Relaxed structures from a DFT study of these cases:
- trichloro(cyclopentadienyl)hafnium adsorbed on methylated amorphous SiO2 (a model of SiOCH), with 2.8 Si-CH3 and 1.4 OH per nm²
- the reaction O-H* + HfCpCl3 → O-Hf(C5H5)Cl2* + HCl (HfCpCl3 = trichloro(cyclopentadienyl)hafnium) on methylated amorphous SiO2 (a model of SiOCH), with 2.8 Si-CH3 and 1.4 OH per nm²
- the reaction O-H* + HfCpCl3 → O-HfCl3* + CpH (HfCpCl3 = trichloro(cyclopentadienyl)hafnium) on methylated amorphous SiO2 (a model of SiOCH), with 2.8 Si-CH3 and 1.4 OH per nm²

They can include metastable forms and reference structures, such as a clean host or a free molecule. Learned potentials proposed many of the starting structures, and made any amorphous part.

A slab (C9Cl2H24HfO56Si29), relaxed in r2SCAN+rVV10 with the first 34 atoms held:
121
Lattice="12.0481 0 0 -0.1842 12.0409 0 0 0 32.5" pbc="T T F"
H 6.495 8.504 6
H 1.397 2.37 6.221
H 5.891 4.253 6.189
H 11.44 11.547 6.236
O 0.269 11.59 6.618
O 0.771 2.226 6.933
O 8.161 3.645 7.092
H 10.634 4.226 7.212
Si 6.606 3.958 7.436
Si 6.571 8.685 7.449
Si 0.771 0.764 7.654
O 7.192 10.182 7.744
H 2.94 4.14 7.884
Si 9.444 3.98 8.027
O 5.941 2.668 8.148
O 7.549 7.546 8.092
O 5.076 8.57 8.086
O 2.237 0.405 8.21
O 6.488 5.182 8.481
O 9.145 0.083 8.704
O 11.695 0.874 8.784
O 9.067 5.368 8.81
O 3.884 10.753 8.875
O 9.703 2.679 8.951
Si 7.654 6.183 8.968
Si 7.948 10.878 9
Si 3.326 0.06 9.346
Si 10.2 1.178 9.301
Si 4.285 9.267 9.312
O 8.806 9.659 9.647
O 2.968 8.441 9.835
O 6.863 11.426 10.101
O 5.329 9.28 10.562
O 2.308 11.819 10.685
Si 3.014 4.298 9.331
O 3.011 5.893 9.467
O 4.473 1.164 9.663
Si 5.368 2.516 9.671
O 4.382 3.745 9.99
O 1.801 3.599 10.151
O 7.308 6.463 10.517
Si 2.851 7.023 10.579
O 6.537 2.635 10.811
O 10.326 1.086 10.904
Si 9.202 9.48 11.211
O 1.409 6.793 11.29
O 11.727 3.259 11.546
O 10.684 10.023 11.466
O 4.136 7.031 11.582
Si 1.298 3.316 11.667
O 9.019 7.968 11.721
Si 7.092 11.467 11.716
Si 10.471 2.327 11.933
O 9.044 3.151 11.883
Si 4.97 8.4 11.917
Si 7.577 2.413 12.04
Si 7.674 7.091 11.954
Si 2.004 0.296 12.13
O 7.931 0.849 12.052
O 8.181 10.355 12.096
O 1.967 1.929 12.215
O 0.315 11.831 12.324
O 6.409 7.966 12.517
O 1.685 4.574 12.645
O 5.866 11.267 12.749
Si 1.159 6.121 12.752
Si 11.441 10.597 12.769
O 3.973 9.249 12.863
O 8 5.965 13.04
O 0.29 9.348 13.261
O 2.73 11.621 13.265
O 10.779 1.801 13.418
O 11.698 6.14 13.352
O 7.068 2.756 13.542
H 9.216 3.894 13.721
O 1.937 7.165 13.743
O 10.412 11.219 13.875
Si 3.355 10.281 13.951
Si 1.14 8.476 14.332
Si 5.962 11.248 14.418
Si 10.312 0.677 14.483
O 9.192 4.28 14.607
Si 8.509 5.766 14.577
H 7.03 9.107 14.719
H 8.265 10.36 14.729
O 8.759 0.977 14.783
O 6.211 0.732 14.936
Si 7.379 1.853 14.907
Si 11.302 6.488 14.934
O 2.259 9.504 14.876
O 4.522 10.718 14.95
O 9.712 6.811 14.958
C 7.258 10.119 15.059
H 6.248 5.429 15.448
O 0.059 7.872 15.375
C 7.113 6.025 15.741
H 6.82 7.077 15.723
O 11.164 0.83 15.84
H 11.459 4.177 15.752
H 0.9 5.093 16.06
C 11.857 5.145 16.057
H 7.234 10.133 16.151
H 1.765 11.893 16.287
C 7.304 2.74 16.508
H 6.394 3.334 16.601
H 8.167 3.375 16.685
H 7.382 5.774 16.767
H 11.534 5.335 17.082
H 0.299 9.785 17.091
H 7.277 1.969 17.282
C 1.368 11.737 17.278
Hf 11.319 0.545 17.743
C 0.594 10.629 17.699
Cl 9.147 11.431 18.229
C 1.671 0.586 18.371
H 2.178 1.539 18.363
Cl 11.012 2.671 18.696
C 0.257 10.826 19.064
C 0.991 0.016 19.479
H 11.704 10.162 19.665
H 0.884 0.468 20.453

A slab (C9Cl2H24HfO56Si29), relaxed in r2SCAN+rVV10 with the first 34 atoms held:
121
Lattice="12.0481 0 0 -0.1842 12.0409 0 0 0 32.5" pbc="T T F"
H 6.495 8.504 6
H 1.397 2.37 6.221
H 5.891 4.253 6.189
H 11.44 11.547 6.236
O 0.269 11.59 6.618
O 0.771 2.226 6.933
O 8.161 3.645 7.092
H 10.634 4.226 7.212
Si 6.606 3.958 7.436
Si 6.571 8.685 7.449
Si 0.771 0.764 7.654
O 7.192 10.182 7.744
H 2.94 4.14 7.884
Si 9.444 3.98 8.027
O 5.941 2.668 8.148
O 7.549 7.546 8.092
O 5.076 8.57 8.086
O 2.237 0.405 8.21
O 6.488 5.182 8.481
O 9.145 0.083 8.704
O 11.695 0.874 8.784
O 9.067 5.368 8.81
O 3.884 10.753 8.875
O 9.703 2.679 8.951
Si 7.654 6.183 8.968
Si 7.948 10.878 9
Si 3.326 0.06 9.346
Si 10.2 1.178 9.301
Si 4.285 9.267 9.312
O 8.806 9.659 9.647
O 2.968 8.441 9.835
O 6.863 11.426 10.101
O 5.329 9.28 10.562
O 2.308 11.819 10.685
Si 3.017 4.298 9.331
O 3.014 5.893 9.469
O 4.472 1.164 9.663
Si 5.368 2.514 9.671
O 4.385 3.745 9.99
O 1.805 3.6 10.156
O 7.305 6.464 10.516
Si 2.851 7.024 10.58
O 6.535 2.627 10.814
O 10.325 1.086 10.903
Si 9.202 9.477 11.211
O 1.409 6.792 11.288
O 11.726 3.26 11.54
O 10.685 10.018 11.466
O 4.135 7.033 11.584
Si 1.296 3.319 11.669
O 9.017 7.965 11.72
Si 7.094 11.465 11.716
Si 10.467 2.331 11.928
O 9.041 3.154 11.87
Si 4.969 8.402 11.918
Si 7.579 2.411 12.041
Si 7.672 7.09 11.955
Si 2 0.296 12.127
O 7.934 0.846 12.061
O 8.18 10.351 12.095
O 1.964 1.931 12.221
O 0.309 11.836 12.323
O 6.408 7.967 12.518
O 1.679 4.576 12.65
O 5.866 11.264 12.747
Si 1.153 6.127 12.752
Si 11.434 10.601 12.77
O 3.971 9.253 12.862
O 7.994 5.962 13.039
O 11.691 6.143 13.347
O 0.29 9.361 13.272
O 2.726 11.622 13.265
O 10.766 1.812 13.414
O 7.081 2.757 13.545
H 9.214 3.891 13.735
O 1.93 7.173 13.743
O 10.395 11.228 13.861
Si 3.353 10.283 13.952
Si 1.133 8.482 14.342
Si 5.965 11.25 14.415
Si 10.321 0.683 14.486
O 9.184 4.281 14.619
Si 8.5 5.767 14.578
H 7.032 9.109 14.747
H 8.267 10.359 14.71
O 8.777 0.994 14.825
O 6.223 0.732 14.929
Si 7.387 1.86 14.916
Si 11.293 6.494 14.929
O 2.262 9.505 14.882
O 4.523 10.722 14.948
O 9.704 6.812 14.953
C 7.265 10.128 15.06
H 2.184 1.077 15.424
H 6.23 5.461 15.444
O 0.051 7.868 15.374
H 11.492 4.168 15.703
C 7.107 6.037 15.742
H 6.834 7.095 15.735
O 11.226 0.826 15.804
H 0.905 5.129 16.035
C 11.86 5.138 16.036
H 7.258 10.162 16.153
C 2.145 1.053 16.503
C 7.27 2.759 16.507
H 6.37 3.37 16.56
H 8.141 3.375 16.711
H 7.371 5.772 16.766
H 1.832 3.194 17.041
H 2.155 10.922 16.96
H 11.531 5.296 17.065
H 7.197 1.998 17.289
C 2.042 11.937 17.313
C 1.963 2.169 17.354
Hf 11.972 0.783 17.579
Cl 11.003 10.786 18.432
C 2.122 0.302 18.668
C 1.961 1.703 18.695
Cl 10.743 2.447 18.7
H 1.943 11.685 19.523
H 1.821 2.314 19.573

A slab (C4Cl3H19HfO56Si29), relaxed in r2SCAN+rVV10 with the first 34 atoms held:
112
Lattice="12.0481 0 0 -0.1842 12.0409 0 0 0 32.5" pbc="T T F"
H 6.495 8.504 6
H 1.397 2.37 6.221
H 5.891 4.253 6.189
H 11.44 11.547 6.236
O 0.269 11.591 6.618
O 0.771 2.226 6.933
O 8.161 3.645 7.092
H 10.633 4.226 7.212
Si 6.606 3.958 7.436
Si 6.571 8.685 7.449
Si 0.771 0.764 7.654
O 7.192 10.182 7.744
H 2.94 4.14 7.884
Si 9.444 3.98 8.027
O 5.941 2.668 8.148
O 7.549 7.546 8.092
O 5.076 8.57 8.086
O 2.237 0.405 8.21
O 6.488 5.182 8.481
O 9.145 0.083 8.704
O 11.695 0.874 8.784
O 9.067 5.368 8.81
O 3.884 10.753 8.875
O 9.703 2.679 8.951
Si 7.654 6.183 8.968
Si 7.948 10.878 9.001
Si 3.326 0.06 9.347
Si 10.2 1.178 9.301
Si 4.285 9.267 9.312
O 8.806 9.659 9.647
O 2.968 8.441 9.835
O 6.863 11.426 10.101
O 5.329 9.28 10.562
O 2.308 11.819 10.685
Si 3.015 4.299 9.331
O 3.009 5.893 9.471
O 4.473 1.164 9.662
Si 5.366 2.515 9.669
O 4.384 3.746 9.989
O 1.804 3.596 10.151
O 7.306 6.464 10.516
Si 2.849 7.025 10.583
O 6.537 2.629 10.808
O 10.326 1.089 10.904
Si 9.205 9.478 11.21
O 1.408 6.795 11.295
O 11.728 3.265 11.542
O 10.688 10.019 11.466
O 4.136 7.034 11.584
Si 1.301 3.317 11.667
O 9.018 7.967 11.72
Si 7.095 11.466 11.715
Si 10.47 2.337 11.923
O 9.041 3.155 11.874
Si 4.968 8.404 11.92
Si 7.577 2.413 12.037
Si 7.672 7.092 11.954
Si 2.008 0.294 12.133
O 7.934 0.848 12.06
O 8.187 10.357 12.095
O 1.964 1.928 12.215
O 0.316 11.829 12.331
O 6.409 7.969 12.517
O 1.688 4.575 12.644
O 5.87 11.261 12.746
Si 1.158 6.122 12.758
Si 11.443 10.593 12.77
O 3.973 9.252 12.866
O 7.996 5.962 13.036
O 0.28 9.348 13.282
O 2.737 11.618 13.262
O 10.77 1.814 13.413
O 11.697 6.126 13.358
O 7.071 2.759 13.538
H 9.213 3.897 13.73
O 1.931 7.167 13.749
O 10.399 11.226 13.864
Si 3.353 10.281 13.96
Si 1.136 8.476 14.352
Si 5.964 11.245 14.414
Si 10.301 0.682 14.461
O 9.17 4.276 14.618
Si 8.499 5.769 14.577
H 8.272 10.359 14.706
O 8.766 0.997 14.817
H 7.037 9.11 14.756
O 6.217 0.73 14.926
Si 7.371 1.863 14.906
Si 11.297 6.482 14.939
O 2.263 9.499 14.88
O 9.706 6.808 14.952
O 4.53 10.712 14.95
C 7.271 10.131 15.062
H 6.234 5.445 15.443
O 0.053 7.858 15.382
H 11.439 4.166 15.746
C 7.101 6.038 15.735
H 6.811 7.09 15.711
O 11.186 0.824 15.815
H 0.872 5.08 16.095
C 11.829 5.132 16.066
H 7.265 10.172 16.154
C 7.266 2.752 16.505
H 6.355 3.345 16.578
H 8.124 3.39 16.696
H 7.364 5.792 16.764
H 11.486 5.32 17.085
H 7.218 1.984 17.282
Hf 11.56 0.466 17.639
Cl 1.25 11.229 17.758
Cl 9.55 11.349 18.466
Cl 11.812 2.482 18.754

A slab (C4Cl3H19HfO56Si29), relaxed in r2SCAN+rVV10 with the first 34 atoms held:
112
Lattice="12.0481 0 0 -0.1842 12.0409 0 0 0 32.5" pbc="T T F"
H 6.495 8.504 6
H 1.397 2.37 6.221
H 5.891 4.253 6.189
H 11.44 11.547 6.236
O 0.269 11.59 6.618
O 0.771 2.226 6.933
O 8.161 3.645 7.092
H 10.634 4.226 7.212
Si 6.606 3.958 7.436
Si 6.571 8.685 7.449
Si 0.771 0.764 7.654
O 7.192 10.182 7.744
H 2.94 4.14 7.884
Si 9.444 3.98 8.027
O 5.941 2.668 8.148
O 7.549 7.546 8.092
O 5.076 8.57 8.086
O 2.237 0.405 8.21
O 6.488 5.182 8.481
O 9.145 0.083 8.704
O 11.695 0.874 8.784
O 9.067 5.368 8.81
O 3.884 10.753 8.875
O 9.703 2.679 8.951
Si 7.654 6.183 8.968
Si 7.948 10.878 9.001
Si 3.326 0.06 9.347
Si 10.2 1.178 9.301
Si 4.285 9.267 9.312
O 8.806 9.659 9.647
O 2.968 8.441 9.835
O 6.863 11.426 10.101
O 5.329 9.28 10.562
O 2.308 11.819 10.685
Si 3.016 4.299 9.33
O 3.016 5.894 9.467
O 4.473 1.163 9.662
Si 5.366 2.514 9.67
O 4.384 3.745 9.99
O 1.802 3.602 10.15
O 7.309 6.462 10.517
Si 2.851 7.023 10.581
O 6.534 2.621 10.812
O 10.328 1.09 10.903
Si 9.203 9.48 11.212
O 1.41 6.791 11.289
O 11.728 3.269 11.541
O 10.682 10.029 11.476
O 4.137 7.033 11.583
Si 1.301 3.319 11.667
O 9.022 7.967 11.719
Si 7.094 11.467 11.715
Si 10.466 2.344 11.918
O 9.037 3.16 11.861
Si 4.971 8.401 11.919
Si 7.578 2.41 12.037
Si 7.677 7.091 11.953
Si 2.008 0.294 12.133
O 7.941 0.845 12.065
O 8.179 10.352 12.096
O 1.963 1.928 12.208
O 0.317 11.831 12.346
O 6.412 7.966 12.516
O 1.689 4.575 12.645
O 5.865 11.27 12.744
Si 1.16 6.123 12.754
Si 11.434 10.601 12.784
O 3.981 9.248 12.87
O 8.004 5.965 13.039
O 0.261 9.351 13.301
O 2.74 11.614 13.257
O 10.753 1.825 13.409
O 11.699 6.127 13.356
O 7.081 2.756 13.541
H 9.198 3.892 13.74
O 1.932 7.174 13.74
O 10.391 11.24 13.874
Si 3.356 10.28 13.958
Si 1.134 8.476 14.356
Si 5.964 11.248 14.411
Si 10.306 0.698 14.474
O 9.161 4.275 14.626
Si 8.501 5.773 14.581
H 7.048 9.112 14.712
H 8.274 10.371 14.718
O 6.229 0.728 14.93
O 8.781 1.014 14.861
Si 7.375 1.869 14.917
Si 11.306 6.474 14.939
O 2.263 9.501 14.876
O 9.715 6.802 14.961
C 7.269 10.126 15.05
O 4.53 10.718 14.951
H 6.223 5.493 15.437
O 0.067 7.841 15.392
H 11.393 4.161 15.729
C 7.105 6.06 15.737
H 6.842 7.119 15.728
O 11.245 0.862 15.787
Cl 2.408 2.036 15.812
H 0.877 5.01 16.027
C 11.837 5.104 16.046
H 7.243 10.136 16.142
C 7.226 2.777 16.5
H 6.322 3.385 16.527
H 8.087 3.405 16.714
H 7.359 5.794 16.763
Hf 0.651 1.085 16.984
H 11.541 5.297 17.079
H 7.136 2.024 17.287
Cl 1.064 11.035 17.76
Cl -0.028 2.432 18.745

A slab (C9Cl3H25HfO56Si29), relaxed in r2SCAN+rVV10 with the first 34 atoms held:
123
Lattice="12.0481 0 0 -0.1842 12.0409 0 0 0 32.5" pbc="T T F"
H 6.495 8.504 6
H 1.397 2.37 6.221
H 5.891 4.253 6.189
H 11.44 11.547 6.236
O 0.269 11.591 6.618
O 0.771 2.226 6.933
O 8.161 3.645 7.092
H 10.633 4.226 7.212
Si 6.606 3.958 7.436
Si 6.571 8.685 7.449
Si 0.771 0.764 7.654
O 7.192 10.182 7.744
H 2.94 4.14 7.884
Si 9.444 3.98 8.027
O 5.941 2.668 8.148
O 7.549 7.546 8.092
O 5.076 8.57 8.086
O 2.237 0.405 8.21
O 6.488 5.182 8.481
O 9.145 0.083 8.704
O 11.695 0.874 8.784
O 9.067 5.368 8.81
O 3.884 10.753 8.875
O 9.703 2.679 8.951
Si 7.654 6.183 8.968
Si 7.948 10.878 9.001
Si 3.326 0.06 9.347
Si 10.2 1.178 9.301
Si 4.285 9.267 9.312
O 8.806 9.659 9.647
O 2.968 8.441 9.835
O 6.863 11.426 10.101
O 5.329 9.28 10.562
O 2.308 11.819 10.685
Si 3.013 4.301 9.331
O 3.017 5.896 9.468
O 4.475 1.161 9.661
Si 5.366 2.514 9.67
O 4.379 3.741 9.991
O 1.791 3.615 10.149
O 7.306 6.463 10.516
Si 2.85 7.024 10.581
O 6.535 2.624 10.812
O 10.322 1.088 10.905
Si 9.205 9.478 11.21
O 1.409 6.799 11.292
O 10.685 10.026 11.465
O 11.723 3.259 11.551
O 4.136 7.032 11.583
Si 1.295 3.324 11.666
O 9.021 7.965 11.72
Si 7.096 11.465 11.713
Si 10.467 2.328 11.936
O 9.039 3.152 11.88
Si 4.971 8.399 11.917
Si 7.577 2.41 12.041
Si 7.676 7.088 11.952
Si 2.003 0.303 12.128
O 7.934 0.844 12.071
O 8.178 10.348 12.095
O 1.973 1.936 12.191
O 0.31 11.848 12.328
O 6.411 7.964 12.517
O 1.678 4.584 12.644
O 5.864 11.265 12.741
Si 1.153 6.131 12.755
Si 11.436 10.612 12.769
O 3.982 9.247 12.871
O 7.999 5.956 13.034
O 11.689 6.148 13.349
O 0.291 9.371 13.267
O 2.736 11.617 13.25
O 10.757 1.812 13.428
O 7.066 2.751 13.544
O 1.924 7.181 13.746
H 9.229 3.889 13.762
Si 3.352 10.284 13.946
O 10.383 11.23 13.854
Si 1.129 8.493 14.342
Si 5.968 11.235 14.402
Si 10.323 0.675 14.499
O 9.158 4.276 14.644
Si 8.491 5.771 14.578
H 7.062 9.1 14.688
H 8.275 10.371 14.731
O 6.237 0.712 14.942
O 8.786 1.029 14.861
Si 7.379 1.866 14.914
Si 11.29 6.506 14.928
O 2.262 9.513 14.883
O 4.525 10.725 14.945
O 9.695 6.815 14.95
C 7.267 10.111 15.044
Cl 2.342 2.345 15.41
H 6.225 5.435 15.442
O 0.039 7.887 15.369
H 11.492 4.191 15.715
C 7.084 6.044 15.726
H 6.779 7.092 15.68
O 11.257 0.686 15.815
H 0.887 5.149 16.092
C 11.842 5.165 16.053
H 7.225 10.106 16.136
H 11.233 1.426 16.429
C 7.198 2.764 16.504
H 6.25 3.302 16.555
H 8.011 3.455 16.705
H 4.828 0.584 16.84
H 7.342 5.822 16.762
H 2.324 11.295 16.758
H 11.481 5.329 17.07
H 7.19 2.003 17.29
C 2.699 11.856 17.601
C 4.117 0.513 17.65
Hf 2.351 2.223 17.733
Cl 0.1 2.476 18.41
Cl 3.357 4.235 18.377
C 2.222 0.007 18.834
C 4.217 1.131 18.919
H 1.063 11.666 19.095
H 5.026 1.759 19.258
C 3.041 0.828 19.649
H 2.8 1.18 20.641
